Relaxed structures from a DFT study of the aqueous equilibrium [Ag(OH)(H2O)] ⇌ [Ag(OH)2]⁻ + H⁺

They can include metastable forms and fragments. Learned potentials proposed many of the starting structures.

A dissolved species (1 Ag, 3 H and 2 O atoms, singlet), relaxed in B3LYP-D4 in a continuum of water:
6
pbc="F F F"
Ag -0.307 -0.438 -0.047
O -0.667 -2.444 -0.425
O -0.065 1.69 0.368
H 0.186 -2.845 -0.649
H 0.333 2.175 -0.374
H 0.519 1.862 1.127

A dissolved species (1 Ag, 3 H and 2 O atoms, singlet), relaxed in B3LYP-D4 in a continuum of water:
6
pbc="F F F"
Ag -0.249 0.301 -0.359
O -0.403 1.697 -1.886
O -0.246 -1.188 1.237
H 0.371 -1.921 1.069
H 0.498 1.928 -2.154
H 0.029 -0.817 2.093

A dissolved species (1 Ag, 3 H and 2 O atoms, singlet), relaxed in B3LYP-D4 in a continuum of water:
6
pbc="F F F"
Ag -0.101 -0.04 -0.518
O 1.25 0.052 1.196
O -1.279 -0.141 -2.223
H 0.96 0.697 1.864
H -2.145 0.226 -1.99
H 1.315 -0.794 1.671

A dissolved species with 12 outer waters (1 Ag, 27 H and 14 O atoms, singlet), relaxed in B3LYP-D4 in a continuum of water:
42
pbc="F F F"
Ag -0.94 1.439 1.068
O -1.62 -0.361 0.257
O -0.324 3.377 1.77
H -1.109 -1.088 0.65
H 0.046 3.851 0.977
H 0.435 3.26 2.408
O -2.319 -3.979 -0.175
H -2.83 -3.192 -0.504
H -2.156 -4.521 -0.962
O 0.243 -1.397 3.129
H 0.129 -1.983 2.339
H 0.534 -1.987 3.84
O -3.61 -1.685 -0.904
H -2.923 -1.126 -0.435
H -3.441 -1.508 -1.855
O 0.653 4.466 -0.488
H -0.01 5.004 -0.948
H 0.765 3.657 -1.048
O -2.805 -0.963 -3.538
H -1.949 -0.658 -3.145
H -2.569 -1.711 -4.106
O -0.58 -0.225 -2.143
H -0.123 0.643 -2.183
H -0.998 -0.252 -1.218
O 2.249 0.411 2.535
H 2.328 0.439 1.555
H 1.527 -0.234 2.728
O 0.014 -2.92 0.881
H 0.54 -2.589 0.118
H -0.802 -3.319 0.494
O 2.544 0.528 -0.249
H 2.261 -0.356 -0.598
H 3.494 0.585 -0.432
O 1.02 2.124 -1.885
H 1.517 2.293 -2.7
H 1.636 1.602 -1.31
O 1.434 -1.765 -1.222
H 0.708 -1.276 -1.697
H 1.889 -2.296 -1.892
O 1.734 2.901 3.409
H 1.929 1.962 3.138
H 1.478 2.851 4.343

A dissolved species with 12 outer waters (1 Ag, 27 H and 14 O atoms, singlet), relaxed in B3LYP-D4 in a continuum of water:
42
pbc="F F F"
Ag 0.136 -1.319 -1.432
O 1.458 -2.902 -1.082
O -1.413 0.148 -1.701
H 2.377 -2.598 -1.061
H -1.061 0.945 -2.188
H -1.623 0.441 -0.774
O -0.768 -1.623 2.134
H -0.573 -2.493 1.679
H -1.157 -1.855 2.991
O -0.345 2.195 -3.055
H 0.507 2.311 -2.549
H -0.821 3.032 -2.948
O 0.872 1.674 0.879
H 1.293 0.92 1.36
H -0.088 1.452 0.882
O -1.702 0.678 0.903
H -2.497 1.056 1.345
H -1.486 -0.168 1.36
O 2.677 4.879 -0.826
H 2.123 5.564 -1.229
H 2.292 4.735 0.075
O -0.011 -3.88 0.926
H 0.644 -3.527 0.259
H -0.681 -4.326 0.361
O 1.781 -0.564 2.178
H 0.884 -0.972 2.26
H 2.076 -0.414 3.089
O 0.572 -4.842 -2.61
H 1.013 -4.12 -2.062
H 1.153 -5.613 -2.535
O 1.911 2.295 -1.594
H 1.557 2.005 -0.718
H 2.218 3.216 -1.429
O 1.667 4.175 1.633
H 0.904 4.677 1.956
H 1.316 3.271 1.428
O -1.635 -5.134 -1.004
H -0.886 -5.063 -1.651
H -2.322 -4.546 -1.353
O -3.939 1.754 2.115
H -4.655 1.911 1.479
H -3.769 2.625 2.508

A dissolved species with 12 outer waters (1 Ag, 31 H and 16 O atoms, singlet), relaxed in B3LYP-D4 in a continuum of water:
48
pbc="F F F"
Ag -0.236 -1.293 0.628
O -1.63 0.09 1.404
O 0.34 1.947 1.326
O 1.283 -2.612 -0.147
O 1.084 1.212 -1.253
H -2.145 0.39 0.628
H -0.406 1.286 1.392
H 0.045 2.707 1.876
H 1.117 -2.673 -1.128
H 2.152 -2.149 -0.018
H 1.931 1.627 -1.54
H 0.863 1.605 -0.382
O -3.755 -1.965 -0.641
H -3.537 -1.026 -0.845
H -3.683 -2.012 0.34
O 4.822 -0.162 -1.798
H 4.404 -0.558 -0.995
H 5.765 -0.093 -1.584
O -3.024 0.679 -1.034
H -3.687 1.371 -1.175
H -2.336 0.807 -1.74
O -3.359 -1.836 2.132
H -4.11 -1.431 2.59
H -2.723 -1.085 1.953
O -0.815 3.755 3.108
H -1.348 4.451 2.696
H -1.453 3.023 3.306
O 2.666 0.728 2.04
H 1.823 1.192 1.795
H 3.32 1.435 2.15
O -2.339 1.52 3.546
H -3.302 1.625 3.518
H -2.111 0.966 2.745
O -1.037 0.876 -2.858
H -1.115 1.632 -3.459
H -0.225 1.056 -2.311
O 3.508 2.211 -2.122
H 4.058 1.397 -1.996
H 3.884 2.866 -1.514
O 0.455 -2.709 -2.69
H -0.453 -3.029 -2.451
H 0.825 -3.398 -3.263
O 3.541 -1.222 0.392
H 4.145 -1.755 0.932
H 3.228 -0.49 0.993
O -1.987 -3.613 -1.88
H -1.837 -4.344 -1.262
H -2.609 -2.999 -1.405

A dissolved species with 12 outer waters (1 Ag, 31 H and 16 O atoms, singlet), relaxed in B3LYP-D4 in a continuum of water:
48
pbc="F F F"
Ag -0.077 -1.97 0.762
O -0.823 -0.161 1.574
O 0.706 0.809 -0.572
O 1.01 -3.445 -0.409
O 2.363 -1.244 -1.379
H -1.79 -0.201 1.529
H 0.114 0.516 0.164
H 1.256 1.513 -0.163
H 0.385 -3.834 -1.087
H 1.596 -2.831 -0.91
H 2.795 -1.034 -2.22
H 1.778 -0.474 -1.163
O -0.739 -4.379 -2.176
H -0.32 -4.8 -2.942
H -1.181 -3.56 -2.534
O -0.515 2.493 2.09
H 0.397 2.672 1.77
H -0.635 1.52 1.915
O 0.514 -0.233 3.913
H 0.243 0.59 4.375
H -0.056 -0.249 3.095
O -0.34 2.309 4.829
H -0.407 2.5 3.86
H 0.385 2.868 5.145
O 2.836 0.469 2.735
H 3.493 0.642 3.426
H 2.003 0.202 3.218
O -1.995 -2.177 -3.069
H -1.705 -1.267 -2.811
H -2.055 -2.163 -4.05
O -2.329 3.52 0.335
H -1.84 3.994 -0.354
H -1.635 3.198 0.968
O 3.687 -1.65 1.098
H 3.375 -0.907 1.659
H 3.278 -1.493 0.222
O -1.353 0.414 -2.426
H -2.105 0.705 -1.855
H -0.559 0.608 -1.884
O -3.372 1.215 -0.714
H -3.035 2.07 -0.344
H -4.211 1.439 -1.144
O 2.091 2.526 1.114
H 2.758 3.223 1.028
H 2.472 1.843 1.724
O -2.146 -2.236 -5.863
H -2.923 -1.769 -6.21
H -1.391 -1.781 -6.268

A dissolved species (1 Ag, 2 H and 2 O atoms, charge -1, singlet), relaxed in B3LYP-D4 in a continuum of water:
5
pbc="F F F"
Ag 0.118 0.147 -0.131
O -1.641 0.933 -0.919
O 1.93 -0.571 0.597
H -2.234 0.189 -1.099
H 1.827 -0.698 1.552

A dissolved species with 12 outer waters (1 Ag, 26 H and 14 O atoms, charge -1, singlet), relaxed in B3LYP-D4 in a continuum of water:
41
pbc="F F F"
Ag -0.969 0.58 -0.196
O -2.535 1.068 -1.492
O 0.707 0.055 0.923
H -3.376 0.822 -1.06
H 0.477 -0.357 1.776
O 3.289 -0.431 3.622
H 3.364 -0.043 2.712
H 3.976 -1.114 3.659
O 4.054 -1.278 -0.776
H 4.621 -1.976 -0.413
H 3.134 -1.649 -0.741
O 3.239 0.651 1.104
H 3.647 0.018 0.471
H 2.245 0.478 1.014
O 1.471 -2.06 -0.456
H 1.158 -1.24 0.044
H 0.835 -2.179 -1.201
O -5.076 0.74 -0.1
H -5.139 1.725 -0.048
H -5.793 0.478 -0.697
O -4.992 3.501 0.034
H -5.743 3.953 -0.379
H -4.228 3.649 -0.584
O 3.784 3.245 0.42
H 4.529 3.513 0.977
H 3.606 2.304 0.675
O -1.845 -0.449 -3.505
H -2.643 -0.773 -3.948
H -2.175 0.132 -2.742
O -2.8 3.657 -1.583
H -3.017 3.901 -2.495
H -2.663 2.649 -1.599
O 0.703 -1.533 3.43
H 0.81 -2.33 2.863
H 1.617 -1.185 3.541
O -0.338 -2.492 -2.516
H -0.969 -3.155 -2.199
H -0.902 -1.75 -2.86
O 0.979 -3.705 1.66
H 1.185 -3.184 0.84
H 1.772 -4.235 1.827

A dissolved species with 12 outer waters (1 Ag, 26 H and 14 O atoms, charge -1, singlet), relaxed in B3LYP-D4 in a continuum of water:
41
pbc="F F F"
Ag -0.095 -0.71 -0.316
O -1.917 -0.66 -1.314
O 1.754 -0.66 0.644
H -2.241 -1.566 -1.482
H 1.679 -1.142 1.492
O -4.044 0.391 -0.156
H -4.356 1.008 -0.852
H -3.195 0.012 -0.546
O -4.6 2.063 -2.387
H -3.786 1.686 -2.814
H -5.338 1.734 -2.923
O 2.176 1.911 1.085
H 2.99 2.146 0.584
H 2.029 0.928 0.918
O 4.444 2.571 -0.425
H 5.262 2.394 0.063
H 4.414 1.879 -1.135
O -5.363 -1.971 -0.349
H -4.962 -1.062 -0.274
H -6.153 -1.856 -0.898
O 1.458 -1.992 3.186
H 1.137 -1.213 3.705
H 2.322 -2.206 3.568
O 3.615 -1.572 -0.904
H 2.894 -1.246 -0.26
H 4.37 -1.809 -0.345
O 2.278 2.194 3.741
H 3.176 1.979 4.035
H 2.302 2.107 2.745
O 4.166 0.65 -2.343
H 4.003 -0.196 -1.843
H 4.948 0.477 -2.888
O -3.265 -3.223 -1.646
H -3.508 -3.354 -2.574
H -4.07 -2.829 -1.228
O -2.266 0.981 -3.305
H -2.334 0.473 -4.127
H -2.101 0.294 -2.576
O 0.516 0.24 4.461
H 1.164 0.962 4.254
H 0.495 0.188 5.429

A dissolved species with 12 outer waters (1 Ag, 28 H and 15 O atoms, charge -1, singlet), relaxed in B3LYP-D4 in a continuum of water:
44
pbc="F F F"
Ag -0.081 -0.22 0.933
O -1.288 0.551 -0.621
O 1.249 -1.008 2.346
H -2.099 0.006 -0.576
H 0.728 -1.402 3.072
O 0.504 -0.301 -2.386
H 0.145 -0.132 -3.285
H -0.227 -0.003 -1.762
O -0.838 0.424 -4.739
H -1.395 0.99 -4.141
H -0.341 1.05 -5.286
O -0.025 2.976 -0.444
H 0.818 2.621 -0.81
H -0.613 2.182 -0.439
O 0.642 0.617 5.685
H 1.138 0.556 6.515
H 1.323 0.808 4.988
O 2.349 0.996 3.588
H 1.971 0.207 3.068
H 3.264 0.754 3.794
O 0.762 -2.855 -1.348
H 0.715 -1.959 -1.758
H 1.411 -2.78 -0.606
O 2.464 -2.758 0.822
H 2.025 -2.092 1.447
H 3.341 -2.393 0.634
O -0.284 -1.796 4.696
H 0.13 -2.518 5.192
H 0.036 -0.971 5.136
O -3.461 -1.328 -0.521
H -3.849 -1.414 -1.405
H -2.83 -2.087 -0.445
O -1.637 -3.343 -0.174
H -0.763 -3.171 -0.618
H -1.921 -4.209 -0.502
O -2.29 1.807 -2.894
H -1.931 1.392 -2.071
H -1.974 2.738 -2.845
O 2.197 1.689 -1.569
H 2.565 2.145 -2.34
H 1.648 0.952 -1.941
O -1.137 4.338 -2.514
H -1.737 5.011 -2.16
H -0.704 3.932 -1.716

A dissolved species with 12 outer waters (1 Ag, 28 H and 15 O atoms, charge -1, singlet), relaxed in B3LYP-D4 in a continuum of water:
44
pbc="F F F"
Ag 0.968 -0.64 1.122
O -0.685 -0.991 -0.137
O 2.6 -0.11 2.339
H -0.946 -1.933 -0.096
H 3.046 -0.918 2.634
O 0.992 -1.238 -2.256
H 0.467 -0.943 -3.034
H 0.361 -1.13 -1.488
O 0.092 2.696 -1.174
H 0.923 2.185 -1.338
H -0.033 2.681 -0.196
O -1.275 -0.044 4.19
H -1.621 0.153 3.296
H -0.373 0.351 4.214
O -0.373 2.506 1.554
H -0.763 3.274 1.996
H -1.059 1.795 1.615
O 2.332 1.19 -1.733
H 2.922 1.113 -0.945
H 1.956 0.294 -1.886
O 3.98 1.162 0.488
H 4.806 0.68 0.336
H 3.506 0.655 1.22
O 1.302 1.042 4.329
H 1.733 0.787 5.157
H 1.838 0.592 3.603
O -2.203 0.445 1.566
H -1.699 -0.141 0.932
H -2.94 0.816 1.031
O -0.725 -0.144 -4.179
H -1.209 0.22 -3.393
H -1.341 -0.771 -4.587
O -3.988 1.442 -0.363
H -3.229 1.271 -0.979
H -4.075 2.407 -0.335
O -1.176 -3.839 -0.208
H -0.459 -3.959 -0.878
H -1.995 -4.043 -0.683
O -1.766 0.797 -1.831
H -1.428 0.074 -1.231
H -1.134 1.541 -1.651
O 0.935 -3.96 -1.991
H 1.007 -2.99 -2.187
H 0.728 -4.376 -2.842
